Relaxed structures: Pm-3n V3Ge(100) on Pmmn Ag3Sn(001)

4 cells of V3Ge(100) on 3 of Ag3Sn(001), with [010] along [100]; the film is strained by +0.7% and −4.5% in the plane and +1.7% along its normal. The learned potential PET-MAD placed the film on the substrate, for up to three pairs of terminations. DFT then relaxed up to 6 Å on each side of the interface, with the rest of the substrate held and the rest of the film rigid, and the same atoms of each slab alone.

The interface (54 Ag, 20 Ge, 18 Sn and 60 V atoms), relaxed in r2SCAN+rVV10:
152
Lattice="4.7635 0 0 0 18.0646 0 0 0 40.32" pbc="T T F"
Sn 2.383 0.001 7.139
Sn 2.383 6.023 7.139
Sn 2.383 12.044 7.139
Ag 2.384 3.011 7.372
Ag 2.384 9.032 7.372
Ag 2.384 15.054 7.372
Ag 0.004 1.472 8.014
Ag 0.002 4.548 8.018
Ag 0.004 7.494 8.014
Ag 0.002 10.569 8.018
Ag 0.004 13.515 8.014
Ag 0.002 16.591 8.018
Ag 2.383 1.474 9.767
Ag 2.382 4.544 9.769
Ag 2.383 7.495 9.767
Ag 2.382 10.565 9.769
Ag 2.383 13.517 9.767
Ag 2.382 16.587 9.769
Ag 4.762 -0.001 10.569
Sn 0 3.009 10.624
Ag 4.762 6.021 10.569
Sn 0 9.031 10.624
Ag 4.762 12.042 10.569
Sn 0 15.052 10.624
Sn 2.382 0 12.349
Sn 2.382 6.021 12.349
Sn 2.382 12.043 12.349
Ag 2.382 3.011 12.374
Ag 2.382 9.032 12.374
Ag 2.382 15.054 12.374
Ag 0 1.505 13.22
Ag 0 4.517 13.22
Ag 0 7.526 13.22
Ag 0 10.538 13.22
Ag 0 13.548 13.22
Ag 0 16.56 13.22
Ag 2.382 1.506 14.905
Ag 2.382 4.516 14.905
Ag 2.382 7.528 14.905
Ag 2.382 10.537 14.905
Ag 2.382 13.549 14.905
Ag 2.382 16.559 14.905
Ag 0 0 15.751
Sn 0 3.011 15.776
Ag 0 6.021 15.751
Sn 0 9.032 15.776
Ag 0 12.043 15.751
Sn 0 15.054 15.776
Ag 2.382 9.033 17.416
Sn 2.381 0 17.452
Ag 2.381 3.066 17.553
Sn 2.381 5.944 17.555
Sn 2.381 12.122 17.555
Ag 2.381 15 17.556
Ag 4.762 1.515 18.364
Ag 0 7.543 18.375
Ag 0 10.521 18.375
Ag 4.762 16.55 18.364
Ag 4.763 4.534 18.48
Ag 4.763 13.531 18.481
Ag 2.381 1.429 19.908
Ag 2.382 7.556 19.855
Ag 2.382 10.51 19.855
Ag 2.38 16.642 19.91
Ag 2.383 4.631 20.733
Ag 2.383 13.432 20.735
Sn 0.001 3.05 20.984
Ag 0.001 6.074 21.007
Ag 0.001 11.988 21.009
Sn 0.001 15.014 20.983
Ag 4.761 0 21.172
Sn 0.001 9.031 21.207
V 2.384 2.017 22.466
V 2.383 7.199 22.456
V 2.383 10.862 22.457
V 2.383 16.044 22.465
V 1.273 4.508 23.532
V 3.495 4.508 23.531
V 1.272 13.547 23.533
V 3.495 13.547 23.532
Ge 0.002 2.233 23.743
Ge 0.002 6.761 23.696
Ge 0.002 11.295 23.698
Ge 0.002 15.823 23.742
V 1.216 9.028 23.82
V 3.551 9.028 23.819
V 1.236 18.06 23.788
V 3.531 18.06 23.789
V 2.384 6.743 24.737
V 2.384 11.312 24.737
V 2.384 2.268 24.751
V 2.384 15.787 24.751
V 0.002 3.393 26.04
Ge 2.383 4.508 26.01
V 0.002 5.643 26.038
V 0.002 12.412 26.038
Ge 2.383 13.546 26.011
V 0.002 14.663 26.04
V 0.001 1.131 26.075
V 0.001 7.875 26.064
Ge 2.383 9.027 26.122
V 0.001 10.18 26.064
V 0.001 16.924 26.075
Ge 2.383 18.059 26.107
V 2.383 2.274 27.271
V 2.383 6.749 27.265
V 2.383 11.305 27.265
V 2.383 15.78 27.271
Ge 0.001 2.253 28.444
V 1.224 4.511 28.446
V 3.543 4.511 28.445
Ge 0.001 6.769 28.444
V 1.224 9.027 28.446
V 3.543 9.027 28.445
Ge 0.001 11.285 28.444
V 1.224 13.543 28.446
V 3.543 13.543 28.445
Ge 0.001 15.802 28.444
V 1.224 18.06 28.446
V 3.543 18.059 28.445
V 2.384 2.253 29.619
V 2.384 6.769 29.619
V 2.384 11.286 29.619
V 2.384 15.802 29.619
V 0 1.12 30.828
V 0.001 3.386 30.829
Ge 2.383 4.511 30.776
V 0 5.636 30.828
V 0.001 7.902 30.829
Ge 2.383 9.027 30.776
V 0 10.152 30.828
V 0.001 12.418 30.829
Ge 2.383 13.544 30.776
V 0 14.669 30.828
V 0.001 16.935 30.829
Ge 2.383 18.06 30.776
V 2.383 2.254 32.138
V 2.383 6.77 32.138
V 2.383 11.287 32.138
V 2.383 15.803 32.138
V 1.311 4.51 33.121
V 3.456 4.509 33.12
V 1.311 9.026 33.121
V 3.456 9.025 33.12
V 1.311 13.542 33.121
V 3.456 13.542 33.12
V 1.311 18.058 33.121
V 3.456 18.058 33.12
Ge 4.763 2.253 33.202
Ge 4.763 6.769 33.202
Ge 4.763 11.286 33.202
Ge 4.763 15.802 33.202

The strained slab of Pm-3n V3Ge(100) alone (20 Ge and 60 V atoms), relaxed in r2SCAN+rVV10:
80
Lattice="4.7635 0 0 0 18.0646 0 0 0 24" pbc="T T F"
V 2.385 2.248 6.686
V 2.385 6.765 6.686
V 2.385 11.283 6.686
V 2.385 15.799 6.686
Ge 0.003 2.249 7.697
Ge 0.003 6.765 7.697
Ge 0.003 11.281 7.697
Ge 0.003 15.797 7.697
V 1.243 4.507 7.861
V 3.528 4.507 7.861
V 1.243 9.023 7.861
V 3.528 9.024 7.861
V 1.243 13.54 7.861
V 3.528 13.54 7.861
V 1.243 18.056 7.861
V 3.528 18.056 7.861
V 2.385 2.249 8.86
V 2.385 6.765 8.86
V 2.385 11.281 8.86
V 2.385 15.798 8.86
V 0.003 1.121 10.146
V 0.003 3.378 10.146
V 0.003 5.637 10.146
V 0.003 7.894 10.146
V 0.003 10.153 10.146
V 0.003 12.41 10.146
V 0.003 14.669 10.146
V 0.003 16.926 10.146
Ge 2.385 4.507 10.207
Ge 2.385 9.023 10.207
Ge 2.385 13.539 10.207
Ge 2.385 18.056 10.207
V 2.385 2.249 11.397
V 2.385 6.765 11.397
V 2.385 11.281 11.397
V 2.385 15.797 11.397
Ge 0.003 2.249 12.552
V 1.226 4.508 12.554
V 3.545 4.507 12.553
Ge 0.003 6.766 12.552
V 1.226 9.024 12.554
V 3.545 9.023 12.553
Ge 0.003 11.282 12.552
V 1.226 13.54 12.554
V 3.545 13.539 12.553
Ge 0.003 15.798 12.552
V 1.226 18.056 12.554
V 3.545 18.055 12.553
V 2.386 2.25 13.727
V 2.386 6.766 13.727
V 2.386 11.282 13.727
V 2.386 15.798 13.727
V 0.002 1.117 14.936
V 0.002 3.382 14.936
Ge 2.385 4.508 14.884
V 0.002 5.633 14.936
V 0.002 7.899 14.936
Ge 2.385 9.024 14.884
V 0.002 10.149 14.936
V 0.002 12.415 14.936
Ge 2.385 13.54 14.884
V 0.002 14.665 14.936
V 0.002 16.931 14.936
Ge 2.385 18.056 14.884
V 2.385 2.251 16.245
V 2.385 6.767 16.245
V 2.385 11.283 16.245
V 2.385 15.799 16.245
V 1.312 4.506 17.228
V 3.458 4.506 17.228
V 1.312 9.023 17.228
V 3.458 9.022 17.228
V 1.312 13.539 17.228
V 3.458 13.538 17.228
V 1.312 18.055 17.228
V 3.458 18.054 17.228
Ge 0.001 2.249 17.31
Ge 0.001 6.766 17.31
Ge 0.001 11.282 17.31
Ge 0.001 15.798 17.31

The interface (54 Ag, 20 Ge, 18 Sn and 60 V atoms), relaxed in r2SCAN+rVV10:
152
Lattice="4.7635 0 0 0 18.0646 0 0 0 40.32" pbc="T T F"
Sn 2.383 0.001 6.983
Sn 2.383 6.023 6.983
Sn 2.383 12.044 6.983
Ag 2.384 3.011 7.216
Ag 2.384 9.032 7.216
Ag 2.384 15.054 7.216
Ag 0.004 1.472 7.858
Ag 0.002 4.548 7.862
Ag 0.004 7.494 7.858
Ag 0.002 10.569 7.862
Ag 0.004 13.515 7.858
Ag 0.002 16.591 7.862
Ag 2.383 1.474 9.611
Ag 2.382 4.544 9.613
Ag 2.383 7.495 9.611
Ag 2.382 10.565 9.613
Ag 2.383 13.517 9.611
Ag 2.382 16.587 9.613
Ag 4.762 -0.001 10.413
Ag 4.762 6.021 10.413
Ag 4.762 12.042 10.413
Sn 0 3.009 10.469
Sn 0 9.031 10.469
Sn 0 15.052 10.469
Sn 2.382 0 12.193
Ag 2.382 3.011 12.218
Sn 2.382 6.021 12.193
Ag 2.382 9.032 12.218
Sn 2.382 12.043 12.193
Ag 2.382 15.054 12.218
Ag 0 1.505 13.065
Ag 0 4.517 13.065
Ag 0 7.526 13.065
Ag 0 10.538 13.065
Ag 0 13.548 13.065
Ag 0 16.56 13.065
Ag 2.382 1.506 14.749
Ag 2.382 4.516 14.749
Ag 2.382 7.528 14.749
Ag 2.382 10.537 14.749
Ag 2.382 13.549 14.749
Ag 2.382 16.559 14.749
Ag 0 0 15.595
Sn 0 3.011 15.621
Ag 0 6.021 15.595
Sn 0 9.032 15.621
Ag 0 12.043 15.595
Sn 0 15.054 15.621
Ag 2.372 3.011 17.43
Sn 2.382 6.078 17.378
Ag 2.381 8.99 17.4
Sn 2.389 12.043 17.381
Ag 2.381 15.096 17.399
Sn 2.382 18.009 17.378
Ag 4.763 1.381 18.137
Ag 4.763 4.641 18.137
Ag 0.014 10.483 18.101
Ag 0.014 13.604 18.101
Ag 4.757 7.56 18.374
Ag 4.757 16.527 18.374
Ag 2.459 10.535 19.91
Ag 2.459 13.553 19.91
Ag 2.482 1.386 19.976
Ag 2.482 4.637 19.975
Ag 2.367 7.509 20.077
Ag 2.367 16.578 20.077
Sn 0.247 3.011 20.383
Ag 0.164 12.043 20.418
Ag 0.026 0.13 20.879
Ag 0.026 5.893 20.879
Sn 4.742 9.262 20.875
Sn 4.743 14.825 20.876
V 2.111 8.652 22.716
V 1.993 10.891 22.714
V 1.993 13.196 22.713
V 2.111 15.436 22.716
V 1.954 1.846 22.766
V 1.954 4.177 22.765
V 2.115 6.325 22.773
V 2.115 17.762 22.772
Ge 4.294 3.011 22.942
Ge 4.346 12.044 22.906
Ge 4.468 7.453 22.951
Ge 4.468 16.634 22.951
V 4.426 9.755 23.809
V 4.426 14.332 23.809
V 4.42 0.78 23.884
V 4.42 5.243 23.883
Ge 2.044 9.788 25.097
V 0.814 12.044 25.135
Ge 2.044 14.299 25.097
Ge 2.034 0.756 25.153
V 0.797 3.012 25.164
V 3.237 3.012 25.222
Ge 2.034 5.267 25.153
V 0.836 7.531 25.187
V 3.264 7.529 25.17
V 3.254 12.044 25.172
V 0.836 16.557 25.187
V 3.264 16.558 25.17
V 4.417 0.752 26.312
V 4.416 5.271 26.312
V 4.424 9.789 26.273
V 4.424 14.298 26.273
V 2.039 1.888 27.526
V 2.039 4.134 27.524
V 2.045 6.418 27.529
Ge 4.425 7.533 27.539
V 2.045 8.656 27.503
V 2.044 10.923 27.507
Ge 4.428 12.043 27.532
V 2.044 13.163 27.504
V 2.045 15.431 27.506
Ge 4.425 16.553 27.539
V 2.045 17.669 27.527
Ge 4.425 3.011 27.55
V 4.424 0.752 28.739
V 4.424 5.269 28.739
V 4.424 9.785 28.739
V 4.424 14.301 28.739
Ge 2.041 0.754 29.883
V 0.819 3.012 29.915
V 3.263 3.013 29.915
Ge 2.041 5.27 29.883
V 0.819 7.528 29.915
V 3.263 7.529 29.915
Ge 2.041 9.787 29.883
V 0.819 12.044 29.915
V 3.263 12.045 29.915
Ge 2.041 14.303 29.883
V 0.819 16.56 29.915
V 3.263 16.561 29.915
V 4.423 0.753 31.188
V 4.423 5.269 31.188
V 4.423 9.785 31.188
V 4.423 14.301 31.188
V 2.038 1.787 32.279
V 2.037 4.231 32.264
V 2.038 6.303 32.279
V 2.037 8.748 32.264
V 2.038 10.819 32.279
V 2.037 13.264 32.264
V 2.038 15.335 32.279
V 2.037 17.78 32.264
Ge 4.418 3.009 32.359
Ge 4.418 7.526 32.359
Ge 4.418 12.042 32.359
Ge 4.418 16.558 32.359
V 4.412 0.751 33.413
V 4.412 5.268 33.413
V 4.412 9.784 33.413
V 4.412 14.3 33.413

The strained slab of Pm-3n V3Ge(100) alone (20 Ge and 60 V atoms), relaxed in r2SCAN+rVV10:
80
Lattice="4.7635 0 0 0 18.0646 0 0 0 24" pbc="T T F"
Ge 4.416 3.01 6.599
Ge 4.416 7.526 6.599
Ge 4.416 12.042 6.598
Ge 4.416 16.558 6.599
V 2.035 1.796 6.793
V 2.035 4.224 6.793
V 2.035 6.312 6.793
V 2.035 8.739 6.794
V 2.035 10.829 6.793
V 2.035 13.255 6.793
V 2.035 15.345 6.793
V 2.035 17.773 6.793
V 4.417 0.752 7.716
V 4.417 5.268 7.716
V 4.417 9.784 7.716
V 4.417 14.3 7.716
V 0.807 3.011 9.027
V 3.262 3.011 9.027
V 0.807 7.527 9.027
V 3.262 7.527 9.027
V 0.807 12.043 9.027
V 3.262 12.043 9.027
V 0.807 16.559 9.027
V 3.262 16.559 9.027
Ge 2.035 0.752 9.12
Ge 2.035 5.269 9.12
Ge 2.035 9.785 9.12
Ge 2.035 14.301 9.12
V 4.417 0.752 10.22
V 4.417 5.268 10.22
V 4.417 9.784 10.22
V 4.417 14.301 10.22
V 2.035 1.888 11.436
Ge 4.416 3.01 11.429
V 2.034 4.132 11.434
V 2.035 6.404 11.436
Ge 4.416 7.526 11.428
V 2.034 8.648 11.434
V 2.035 10.92 11.436
Ge 4.416 12.042 11.428
V 2.034 13.164 11.434
V 2.035 15.437 11.436
Ge 4.416 16.558 11.428
V 2.034 17.68 11.434
V 4.416 0.751 12.644
V 4.416 5.268 12.644
V 4.416 9.784 12.644
V 4.416 14.3 12.644
Ge 2.034 0.753 13.787
V 0.811 3.011 13.82
V 3.256 3.012 13.82
Ge 2.034 5.269 13.787
V 0.811 7.527 13.82
V 3.256 7.528 13.82
Ge 2.034 9.786 13.787
V 0.811 12.043 13.82
V 3.256 12.044 13.82
Ge 2.034 14.302 13.787
V 0.811 16.559 13.82
V 3.256 16.56 13.82
V 4.415 0.752 15.093
V 4.415 5.268 15.093
V 4.415 9.784 15.093
V 4.415 14.3 15.093
V 2.03 1.786 16.184
V 2.03 4.23 16.169
V 2.03 6.302 16.184
V 2.03 8.747 16.169
V 2.03 10.818 16.184
V 2.03 13.263 16.169
V 2.03 15.334 16.184
V 2.03 17.779 16.169
Ge 4.411 3.008 16.264
Ge 4.411 7.525 16.264
Ge 4.411 12.041 16.264
Ge 4.411 16.557 16.264
V 4.404 0.751 17.317
V 4.404 5.267 17.317
V 4.404 9.783 17.317
V 4.404 14.299 17.317
